Relaxed point defects in Hf7ZrO16 (I-4m2)

Each is one defect in a periodic cell, named by the atoms that it adds and removes. Nearby atoms may have rearranged, and its site needn't be the most stable one. Unless it was free, the lattice is the bulk crystal's, which may come from another functional.

One O vacancy (Hf28O63Zr4, charge +1, atomic moments summing to 0.5 μB), loosely relaxed in HSE06:
95
Lattice="-7.1596 -7.1596 0 7.1596 -7.1596 0 0 0 10.4115" pbc="T T T"
Hf 0.007 -10.75 0.021
Zr 3.564 -10.75 0
Hf 0.029 -7.161 0
Hf 0.007 -3.573 0.021
Zr 3.564 -3.574 0
O 0.166 -12.578 1.018
O -3.749 -8.884 1.032
O -0.03 -8.945 1.012
O 3.602 -8.925 1.03
O -3.75 -5.439 1.032
O -0.031 -5.378 1.012
O 3.604 -5.399 1.029
O 0.168 -1.745 1.017
O -1.786 -10.743 1.589
O 1.788 -10.679 1.594
O -1.827 -7.162 1.554
O 1.774 -7.161 1.567
O 5.438 -7.163 1.558
O -1.787 -3.581 1.589
O 1.79 -3.645 1.593
Hf 1.792 -12.454 2.622
Hf -1.764 -8.942 2.615
Hf 1.794 -8.925 2.618
Hf 5.349 -8.943 2.619
Hf -1.763 -5.382 2.616
Hf 1.795 -5.398 2.619
Hf 5.35 -5.381 2.617
Hf 1.792 -1.87 2.622
O -0.016 -12.536 3.615
O -3.556 -8.997 3.612
O 3.575 -8.983 3.624
O 0.008 -8.941 3.621
O 0.008 -5.385 3.621
O -3.557 -5.329 3.612
O 3.577 -5.344 3.623
O -0.016 -1.792 3.614
O -5.343 -7.164 4.133
O 1.782 -10.795 4.181
O -1.778 -10.747 4.195
O -1.802 -7.163 4.156
O 1.816 -7.163 4.169
O 5.338 -7.164 4.158
O -1.778 -3.58 4.195
O 1.783 -3.532 4.18
Hf -0.005 -10.774 5.202
Hf -3.569 -10.711 5.209
Hf -3.577 -7.162 5.2
Zr 0 -7.163 5.211
Hf 3.584 -7.163 5.232
Hf -3.569 -3.615 5.209
Hf -0.004 -3.551 5.202
Zr 0.002 -0.003 5.189
O -0.019 -12.532 6.231
O 0.02 -8.987 6.226
O 3.559 -8.962 6.216
O -3.561 -8.927 6.216
O -3.558 -5.398 6.216
O 3.558 -5.363 6.216
O 0.02 -5.339 6.226
O -0.018 -1.793 6.231
O 1.812 -10.777 6.796
O -1.815 -10.742 6.792
O -5.377 -7.162 6.818
O -1.729 -7.163 6.774
O 1.783 -7.163 6.784
O 5.319 -7.162 6.773
O -1.813 -3.582 6.792
O 1.81 -3.548 6.796
Hf -1.755 -8.951 7.796
Hf 1.787 -8.967 7.771
Hf 5.326 -8.951 7.799
Hf -5.373 -5.379 7.849
Hf -1.755 -5.374 7.795
Hf 1.787 -5.359 7.771
Hf 5.326 -5.374 7.798
Hf 1.786 -1.786 7.847
O -0.044 -12.614 8.814
O 0.031 -9.003 8.826
O 3.54 -9.018 8.827
O -3.54 -8.9 8.82
O -3.539 -5.423 8.82
O 0.03 -5.32 8.826
O 3.54 -5.305 8.827
O -0.044 -1.708 8.814
O 1.767 -10.852 9.395
O -1.774 -10.749 9.405
O -1.717 -7.162 9.354
O 1.788 -7.161 9.373
O 5.277 -7.161 9.358
O -1.774 -3.572 9.405
O 1.767 -3.471 9.394
O -5.368 -7.16 9.523
Hf -3.499 -7.162 10.339
Hf 7.068 -7.162 10.342
Hf 3.538 -7.162 10.406

One O vacancy (Hf28O63Zr4), loosely relaxed in HSE06:
95
Lattice="-7.1596 -7.1596 0 7.1596 -7.1596 0 0 0 10.4115" pbc="T T T"
Hf 0.01 -10.733 0.026
Zr 3.565 -10.732 0.009
Hf 0.026 -7.161 0.036
Hf 3.549 -7.161 0.025
Hf 0.008 -3.59 0.024
Zr 3.567 -3.592 0.008
O 0.099 -12.557 0.996
O -0.01 -8.951 1.021
O -3.66 -8.912 1.012
O 3.589 -8.933 1.033
O -3.663 -5.414 1.01
O -0.011 -5.371 1.021
O 3.593 -5.39 1.033
O 0.096 -1.768 0.997
O -1.78 -10.745 1.595
O 1.791 -10.727 1.61
O -1.806 -7.161 1.579
O 1.773 -7.16 1.604
O 5.42 -7.162 1.579
O -1.783 -3.578 1.594
O 1.793 -3.595 1.609
Hf -5.366 -8.857 2.515
Hf -5.366 -5.47 2.513
Hf -1.766 -12.537 2.62
Hf 1.787 -8.965 2.641
Hf -1.815 -8.95 2.614
Hf -1.815 -5.373 2.615
Hf 1.786 -5.356 2.64
Hf -1.765 -1.788 2.619
O 0.045 -12.486 3.599
O -3.614 -9.041 3.598
O -0.043 -8.89 3.613
O 3.616 -8.898 3.613
O -0.042 -5.426 3.614
O 3.615 -5.417 3.614
O -3.616 -5.273 3.596
O 0.043 -1.829 3.6
O -5.336 -7.159 4.094
O -1.784 -10.753 4.198
O 1.784 -10.551 4.247
O -1.872 -7.156 4.173
O 1.799 -7.158 4.206
O 5.409 -7.156 4.176
O 1.783 -3.76 4.245
O -1.784 -3.563 4.198
Hf 0.003 -10.736 5.194
Hf 3.576 -10.732 5.204
Zr -7.13 -7.16 5.213
Hf -3.602 -7.161 5.239
Zr -0.028 -7.159 5.187
Hf 3.602 -7.159 5.187
Hf 0.004 -3.583 5.196
Hf 3.576 -3.587 5.204
O 0.026 -12.508 6.212
O -3.603 -8.954 6.201
O -0.025 -8.961 6.238
O 3.591 -8.93 6.225
O -3.605 -5.366 6.2
O -0.026 -5.358 6.238
O 3.59 -5.388 6.226
O 0.022 -1.811 6.213
O -1.814 -10.744 6.806
O 1.809 -10.737 6.817
O -5.369 -7.161 6.79
O -1.814 -7.16 6.791
O 1.771 -7.159 6.798
O 5.393 -7.159 6.786
O -1.817 -3.577 6.806
O 1.806 -3.583 6.817
Hf 1.788 -12.522 7.823
Hf -1.762 -8.952 7.808
Hf 1.788 -8.942 7.794
Hf 5.337 -8.944 7.805
Hf -1.764 -5.367 7.809
Hf 1.788 -5.376 7.794
Hf 5.338 -5.375 7.808
Hf 1.788 -1.797 7.827
O -0.026 -12.601 8.799
O 0.024 -8.988 8.833
O 3.551 -9.001 8.83
O -3.553 -8.917 8.807
O -3.557 -5.414 8.806
O 0.023 -5.336 8.833
O 3.551 -5.324 8.83
O -0.03 -1.732 8.801
O 1.77 -10.829 9.399
O -1.771 -10.75 9.408
O -1.728 -7.163 9.386
O 1.791 -7.162 9.399
O 5.296 -7.163 9.386
O -1.775 -3.583 9.407
O 1.77 -3.498 9.399
O -5.365 -7.17 9.452
Hf -3.544 -7.163 10.357
Hf 7.122 -7.162 10.36

One O vacancy (Hf28O63Zr4, charge -1, atomic moments summing to 0.6 μB), relaxed in HSE06:
95
Lattice="-7.1596 -7.1596 0 7.1596 -7.1596 0 0 0 10.4115" pbc="T T T"
Zr 3.387 -10.627 0.117
Hf 6.97 -7.16 0.066
Hf -0.131 -7.137 0.147
Zr 3.391 -3.678 0.126
O -0.267 -9.012 0.882
O -3.606 -8.941 0.928
O -3.632 -5.366 0.903
O -0.249 -5.275 0.914
O 0.109 -12.529 1.075
O 3.418 -8.816 1.067
O 3.438 -5.496 1.073
O 0.117 -1.793 1.085
O -1.846 -7.14 1.537
O 1.586 -7.15 1.538
O -1.809 -10.866 1.578
O -1.82 -3.437 1.572
O 1.835 -10.682 1.703
O 5.552 -7.162 1.725
O 1.886 -3.619 1.739
Hf -5.214 -8.745 2.4
Hf -5.223 -5.56 2.387
Hf -1.748 -8.969 2.533
Hf -1.74 -5.324 2.55
Hf -1.481 -12.54 2.713
Hf 1.964 -8.929 2.727
Hf 1.968 -5.382 2.736
Hf -1.472 -1.773 2.728
O 0.029 -8.699 3.448
O -3.537 -9.289 3.514
O 0.037 -5.6 3.469
O -3.548 -4.987 3.475
O 0.311 -12.438 3.73
O 3.84 -8.888 3.655
O 3.845 -5.435 3.664
O 0.324 -1.89 3.742
O -4.99 -7.147 4
O -1.891 -7.147 4.089
O -1.546 -10.778 4.159
O 1.981 -7.16 4.158
O -1.548 -3.544 4.161
O 5.632 -7.17 4.311
O 1.869 -10.309 4.383
O 1.881 -4.011 4.407
Zr 0.039 -7.165 5.028
Hf -3.375 -10.8 5.086
Zr -6.78 -7.165 5.081
Hf -3.392 -3.536 5.079
Hf 3.764 -7.162 5.246
Hf 0.164 -10.876 5.322
Hf 0.163 -3.458 5.332
Hf -3.43 -7.187 5.366
O -3.34 -9.055 6.12
O -0.012 -8.985 6.134
O -3.324 -5.301 6.081
O -0.026 -5.353 6.151
O 0.143 -12.68 6.294
O 3.533 -8.968 6.262
O 3.524 -5.357 6.274
O 0.122 -1.649 6.302
O 1.692 -7.168 6.683
O -1.721 -10.876 6.779
O -5.149 -7.172 6.758
O -1.743 -7.179 6.751
O -1.73 -3.464 6.777
O 1.721 -10.831 6.91
O 5.121 -7.16 6.947
O 1.677 -3.508 6.943
Hf -1.853 -9.005 7.734
Hf 1.621 -8.939 7.659
Hf 1.611 -5.406 7.672
Hf -1.85 -5.341 7.713
Hf 1.609 -12.588 7.948
Hf 5.105 -8.949 7.898
Hf 5.099 -5.382 7.917
Hf 1.606 -1.744 7.959
O -0.058 -9.305 8.71
O -3.622 -8.761 8.693
O -3.616 -5.59 8.666
O -0.07 -5.053 8.737
O -0.23 -12.634 8.891
O 3.294 -8.959 8.877
O 3.284 -5.354 8.887
O -0.239 -1.691 8.899
O -1.692 -7.176 9.298
O 1.479 -7.165 9.267
O -2.011 -10.815 9.375
O -2.021 -3.509 9.366
O 1.683 -11.075 9.524
O -5.516 -7.164 9.451
O 5.096 -7.15 9.545
O 1.67 -3.245 9.553
Hf -0.198 -10.782 10.34
Hf -3.577 -7.158 10.262
Hf -0.22 -3.523 10.338
Hf 3.217 -7.154 10.357

One O vacancy (Hf28O63Zr4, charge -2), relaxed in HSE06:
95
Lattice="-7.1596 -7.1596 0 7.1596 -7.1596 0 0 0 10.4115" pbc="T T T"
Hf 3.351 -7.158 0.012
Zr 3.429 -10.654 0.081
Hf -0.07 -7.152 0.094
Hf 6.968 -7.16 0.084
Zr 3.427 -3.663 0.083
O -0.299 -8.989 0.895
O -3.661 -8.947 0.924
O -3.667 -5.372 0.917
O -0.295 -5.323 0.907
O 3.305 -8.879 1.022
O 3.308 -5.439 1.024
O 0.07 -12.554 1.099
O 0.072 -1.766 1.102
O -1.918 -7.156 1.531
O -1.809 -10.904 1.587
O 1.56 -7.157 1.583
O 5.29 -7.16 1.596
O -1.812 -3.412 1.586
O 1.705 -10.704 1.68
O 1.717 -3.61 1.689
Hf -5.29 -8.727 2.399
Hf -5.291 -5.59 2.395
Hf -1.784 -8.99 2.511
Hf -1.784 -5.327 2.518
Hf 1.913 -8.948 2.718
Hf 1.913 -5.369 2.721
Hf -1.438 -12.627 2.755
Hf -1.438 -1.691 2.759
O -3.586 -4.958 3.448
O -3.581 -9.35 3.458
O -0.028 -8.722 3.458
O -0.026 -5.588 3.466
O 3.805 -8.852 3.61
O 3.807 -5.465 3.613
O 0.349 -12.356 3.818
O 0.351 -1.966 3.822
O -4.91 -7.157 3.971
O -1.929 -7.155 4.093
O -1.571 -10.824 4.177
O 1.911 -7.158 4.18
O -1.575 -3.494 4.179
O 5.594 -7.16 4.27
O 1.847 -10.268 4.395
O 1.85 -4.05 4.402
Hf -3.419 -10.788 5.032
Zr -6.772 -7.161 4.954
Zr -0.026 -7.161 5.015
Hf -3.426 -3.537 5.034
Hf 3.688 -7.16 5.245
Hf 0.133 -10.869 5.371
Hf -3.434 -7.168 5.423
Hf 0.131 -3.455 5.371
O -3.298 -9.065 6.105
O -3.299 -5.268 6.094
O 3.59 -9.015 6.236
O 0.055 -8.928 6.166
O 0.047 -5.396 6.173
O 3.587 -5.303 6.241
O 0.087 -12.707 6.336
O 0.073 -1.617 6.34
O -5.14 -7.167 6.74
O 1.895 -7.161 6.732
O -1.613 -10.824 6.816
O -1.732 -7.166 6.765
O -1.619 -3.503 6.816
O 1.706 -10.836 6.916
O 5.084 -7.158 6.916
O 1.689 -3.489 6.925
Hf 1.696 -8.935 7.682
Hf 1.691 -5.391 7.685
Hf -1.816 -8.995 7.776
Hf 5.189 -8.94 7.845
Hf -1.814 -5.334 7.769
Hf 1.601 -12.591 7.946
Hf 5.185 -5.38 7.855
Hf 1.597 -1.734 7.951
O -3.625 -8.739 8.677
O -3.62 -5.597 8.669
O 0.007 -9.195 8.76
O 3.393 -9.024 8.847
O 0.003 -5.148 8.772
O -0.214 -12.591 8.933
O 3.386 -5.299 8.852
O -0.219 -1.732 8.938
O -1.697 -7.171 9.315
O 1.611 -7.167 9.316
O -1.961 -10.712 9.384
O -5.538 -7.162 9.434
O -1.96 -3.618 9.383
O 1.701 -11.061 9.509
O 5.146 -7.156 9.469
O 1.693 -3.265 9.515
Hf -3.583 -7.161 10.273
Hf -0.146 -10.768 10.394
Hf -0.155 -3.548 10.397

One O vacancy (Hf28O63Zr4, charge -3, atomic moments summing to 0.7 μB), relaxed in HSE06:
95
Lattice="-7.1596 -7.1596 0 7.1596 -7.1596 0 0 0 10.4115" pbc="T T T"
Hf 3.375 -7.158 0.013
Zr 3.431 -10.653 0.089
Hf 7.031 -7.161 0.133
Hf -0.062 -7.149 0.101
Zr 3.428 -3.663 0.092
O -0.245 -9.002 0.894
O -3.576 -8.95 0.92
O -3.584 -5.367 0.913
O -0.238 -5.306 0.91
O 3.287 -8.876 1.012
O 3.291 -5.442 1.014
O 0.043 -12.537 1.119
O 0.046 -1.784 1.123
O -1.814 -7.153 1.487
O -1.817 -10.898 1.587
O 1.554 -7.157 1.589
O 5.259 -7.161 1.588
O -1.821 -3.416 1.584
O 1.747 -10.728 1.686
O 1.766 -3.585 1.699
Hf -5.272 -8.678 2.379
Hf -5.276 -5.638 2.374
Hf -1.823 -8.969 2.485
Hf -1.823 -5.345 2.493
Hf 1.891 -8.957 2.705
Hf 1.892 -5.359 2.708
Hf -1.422 -12.639 2.763
Hf -1.423 -1.679 2.766
O -3.575 -9.367 3.47
O -0.054 -8.727 3.453
O -0.052 -5.58 3.463
O -3.582 -4.937 3.457
O 3.787 -8.837 3.602
O 3.789 -5.479 3.604
O 0.366 -12.378 3.84
O 0.368 -1.944 3.843
O -4.945 -7.155 4.026
O -1.959 -7.153 4.068
O -1.573 -10.87 4.19
O 1.886 -7.157 4.178
O -1.579 -3.448 4.191
O 5.588 -7.16 4.277
O 1.834 -10.254 4.401
O 1.838 -4.063 4.409
Hf -3.423 -10.795 5.025
Zr -6.779 -7.161 4.979
Zr -0.045 -7.162 4.995
Hf -3.432 -3.531 5.026
Hf 3.671 -7.159 5.226
Hf 0.128 -10.877 5.37
Hf -3.444 -7.17 5.427
Hf 0.125 -3.449 5.37
O -3.299 -9.069 6.104
O -3.297 -5.266 6.091
O 3.581 -9.009 6.233
O 0.041 -8.931 6.16
O 0.033 -5.395 6.167
O 3.576 -5.309 6.238
O 0.075 -12.711 6.358
O 0.062 -1.613 6.36
O -5.144 -7.168 6.74
O 1.879 -7.162 6.717
O -1.618 -10.83 6.823
O -1.735 -7.167 6.753
O -1.624 -3.499 6.823
O 1.701 -10.836 6.918
O 5.077 -7.158 6.906
O 1.68 -3.492 6.931
Hf 1.696 -8.929 7.674
Hf 1.692 -5.4 7.678
Hf -1.816 -8.994 7.776
Hf -1.814 -5.336 7.768
Hf 5.192 -8.931 7.852
Hf 5.188 -5.39 7.862
Hf 1.597 -12.592 7.953
Hf 1.593 -1.735 7.958
O 0.013 -9.207 8.748
O -3.625 -8.741 8.675
O -3.619 -5.598 8.665
O 3.392 -9.043 8.84
O 3.384 -5.28 8.845
O 0.007 -5.142 8.762
O -0.215 -12.586 8.944
O -0.22 -1.736 8.948
O -1.687 -7.173 9.302
O 1.626 -7.167 9.301
O -1.958 -10.708 9.385
O -5.538 -7.163 9.385
O -1.959 -3.622 9.382
O 1.701 -11.085 9.524
O 5.148 -7.156 9.457
O 1.691 -3.241 9.533
Hf -3.602 -7.16 10.285
Hf -0.154 -10.775 10.397
Hf -0.166 -3.539 10.399

One O vacancy (Hf28O63Zr4, charge -4), relaxed in HSE06:
95
Lattice="-7.1596 -7.1596 0 7.1596 -7.1596 0 0 0 10.4115" pbc="T T T"
Zr -3.568 -10.698 0.095
Hf -0.002 -14.175 0.216
Hf -0.019 -10.75 0.205
Hf 3.61 -7.29 0.252
O 0.349 -8.825 0.841
O 0.352 -5.337 0.86
O 0.277 -1.772 0.873
O -3.618 -8.76 1.001
O 3.897 -5.353 1.006
O -3.305 -5.301 0.972
O 3.694 -9.166 1.109
O -0.248 -12.456 1.283
O 1.714 -10.765 1.542
O -1.56 -7.099 1.478
O 5.37 -7.278 1.631
O -1.364 -3.602 1.655
O 2.078 -3.526 1.673
O -1.749 -10.581 1.783
O 2.186 -7.159 1.822
Hf -5.387 -5.602 2.298
Hf -5.367 -8.641 2.363
Hf -2.001 -8.741 2.555
Hf -1.928 -5.358 2.585
Hf 1.722 -5.294 2.565
Hf -1.777 -1.895 2.632
Hf 1.72 -8.951 2.685
Hf -1.77 -12.516 2.759
O -0.188 -8.755 3.437
O -0.069 -5.665 3.44
O -3.729 -4.967 3.44
O 3.518 -5.434 3.64
O 0.072 -1.879 3.626
O -3.662 -9.172 3.675
O 3.67 -8.928 3.699
O 0.177 -12.439 3.793
O -5.123 -7.147 4.008
O -2.06 -7.101 4.048
O 5.413 -7.064 4.195
O -1.759 -3.599 4.186
O 1.673 -10.362 4.264
O 1.763 -7.339 4.35
O 1.627 -3.954 4.258
O -1.804 -11.002 4.405
Zr -6.987 -7.212 4.876
Zr -0.145 -7.189 5.037
Hf 3.494 -10.801 5.076
Hf 3.422 -3.711 5.1
Hf 0.003 -10.948 5.344
Hf 3.57 -7.245 5.274
Hf -0.047 -3.534 5.301
Hf -3.581 -7.337 5.41
O -3.27 -5.402 6.024
O 0.144 -8.996 6.089
O -0.234 -5.433 6.093
O 0.327 -1.725 6.13
O 3.761 -5.38 6.247
O -3.485 -9.188 6.281
O 3.411 -9.084 6.273
O -0.06 -12.809 6.397
O 1.762 -11.011 6.696
O -1.823 -7.301 6.708
O 5.167 -7.397 6.813
O -5.135 -7.128 6.77
O 1.759 -3.709 6.793
O -1.703 -3.491 6.814
O 1.995 -7.098 6.945
O -1.395 -10.809 7.091
Hf 1.688 -9.066 7.594
Hf 5.351 -5.597 7.732
Hf -1.816 -5.419 7.667
Hf 1.7 -1.86 7.81
Hf -1.818 -9.005 7.908
Hf 1.499 -12.618 7.995
Hf 5.133 -9.037 8
Hf 1.937 -5.373 8.002
O 0.045 -8.395 8.595
O -3.766 -5.331 8.687
O -0.007 -5.251 8.706
O -0.13 -2.092 8.678
O -3.64 -8.782 8.798
O 3.777 -4.965 8.805
O 3.326 -8.985 8.932
O -0.246 -12.517 9.083
O 1.444 -10.619 9.15
O -5.635 -7.334 9.221
O -1.889 -6.895 9.318
O 5.281 -7.284 9.395
O -1.981 -3.618 9.439
O 1.814 -3.502 9.423
O 1.951 -6.743 9.622
O -1.691 -10.154 9.676
Zr 3.219 -10.858 10.291
Hf -0.069 -7.073 10.267
Hf -3.83 -7.005 10.276
Hf -0.103 -3.577 10.299
